Relaxed structures: Pm-3m YAg(100) on P43212 ZnP2(001)

2 cells of YAg(100) on 1 of ZnP2(001), with [01-1] along [100]; the film is strained by −1.4% and −1.4% in the plane and +1.6% along its normal. The learned potential PET-MAD placed the film on the substrate, for up to three pairs of terminations. DFT then relaxed up to 6 Å on each side of the interface, with the rest of the substrate held and the rest of the film rigid, and the same atoms of each slab alone.

The interface (8 Ag, 16 P, 8 Y and 8 Zn atoms), relaxed in r2SCAN+rVV10:
40
Lattice="5.0366 0 0 0 5.0366 0 0 0 44.8" pbc="T T F"
P 3.63 1.012 7.026
Zn 2.032 4.403 7.433
P 0.034 0.035 8.421
P 2.632 2.392 8.376
P 0.971 1.59 9.619
Zn 4.339 3.268 9.765
Zn 1.743 0.681 11.618
P 3.431 4.037 11.772
P 2.56 2.422 13.001
P 4.995 4.94 12.966
P 4.124 1.519 14.195
Zn 0.775 3.2 14.349
Zn 3.2 0.775 16.21
P 1.519 4.124 16.364
P 2.422 2.56 17.558
P 4.94 4.995 17.593
P 4.043 3.421 18.801
Zn 0.684 1.744 18.923
Zn 3.302 4.318 20.84
P 1.637 0.984 20.902
P 0.1 0.033 22.168
P 2.414 2.582 22.206
P 0.914 3.565 23.548
Zn 3.656 1.128 23.565
Y 1.062 0.923 25.003
Y 3.525 3.551 25.1
Ag 3.592 1.053 26.88
Ag 1.016 3.446 27.022
Y 1.051 0.97 28.721
Y 3.558 3.515 28.755
Ag 3.565 0.985 30.568
Ag 1.046 3.503 30.568
Y 1.046 0.985 32.402
Y 3.565 3.503 32.402
Ag 3.566 0.989 34.21
Ag 1.048 3.507 34.21
Y 1.047 0.982 36.058
Y 3.565 3.501 36.058
Ag 3.566 0.988 37.811
Ag 1.048 3.506 37.811

The strained slab of Pm-3m YAg(100) alone (8 Ag and 8 Y atoms), relaxed in r2SCAN+rVV10:
16
Lattice="5.0366 0 0 0 5.0366 0 0 0 25.92" pbc="T T F"
Y 1.048 0.994 6.646
Y 3.566 3.512 6.646
Ag 3.567 0.995 8.302
Ag 1.049 3.513 8.302
Y 1.049 0.995 10.22
Y 3.567 3.513 10.22
Ag 3.566 0.994 12.043
Ag 1.048 3.513 12.043
Y 1.048 0.994 13.877
Y 3.566 3.513 13.877
Ag 3.568 0.998 15.685
Ag 1.05 3.516 15.685
Y 1.049 0.992 17.533
Y 3.567 3.51 17.533
Ag 3.568 0.997 19.285
Ag 1.05 3.515 19.285

The interface (8 Ag, 16 P, 8 Y and 8 Zn atoms), relaxed in r2SCAN+rVV10:
40
Lattice="5.0366 0 0 0 5.0366 0 0 0 44.8" pbc="T T F"
P 3.63 1.012 7.141
Zn 2.032 4.403 7.548
P 0.034 0.035 8.536
P 2.632 2.392 8.49
P 0.971 1.59 9.733
Zn 4.339 3.268 9.88
Zn 1.743 0.681 11.733
P 3.431 4.037 11.887
P 2.56 2.422 13.115
P 4.995 4.94 13.081
P 4.124 1.519 14.309
Zn 0.775 3.2 14.463
Zn 3.2 0.775 16.325
P 1.519 4.124 16.479
P 2.422 2.56 17.672
P 4.94 4.995 17.707
P 4.04 3.426 18.908
Zn 0.683 1.742 19.049
Zn 3.28 4.326 20.929
P 1.588 0.983 21.06
P 0.033 0.07 22.286
P 2.474 2.576 22.314
P 0.959 3.554 23.58
Zn 4.015 1.535 23.864
Ag 1.438 1.026 25.009
Ag 3.547 3.945 25.049
Y 1.085 3.616 26.61
Y 3.701 1.192 26.957
Ag 1.181 1.091 28.633
Ag 3.59 3.712 28.619
Y 3.644 1.14 30.437
Y 1.126 3.658 30.437
Ag 1.126 1.14 32.271
Ag 3.644 3.658 32.271
Y 3.645 1.138 34.092
Y 1.127 3.656 34.092
Ag 1.127 1.14 35.965
Ag 3.645 3.659 35.965
Y 3.649 1.141 37.665
Y 1.131 3.659 37.665

The strained slab of Pm-3m YAg(100) alone (8 Ag and 8 Y atoms), relaxed in r2SCAN+rVV10:
16
Lattice="5.0366 0 0 0 5.0366 0 0 0 25.92" pbc="T T F"
Ag 1.091 1.123 6.618
Ag 3.61 3.646 6.618
Y 3.609 1.125 8.362
Y 1.091 3.642 8.362
Ag 1.09 1.124 10.254
Ag 3.609 3.644 10.254
Y 3.609 1.124 12.053
Y 1.091 3.643 12.053
Ag 1.091 1.124 13.886
Ag 3.609 3.643 13.886
Y 3.61 1.122 15.708
Y 1.091 3.641 15.708
Ag 1.091 1.125 17.581
Ag 3.61 3.643 17.581
Y 3.614 1.126 19.28
Y 1.095 3.644 19.28
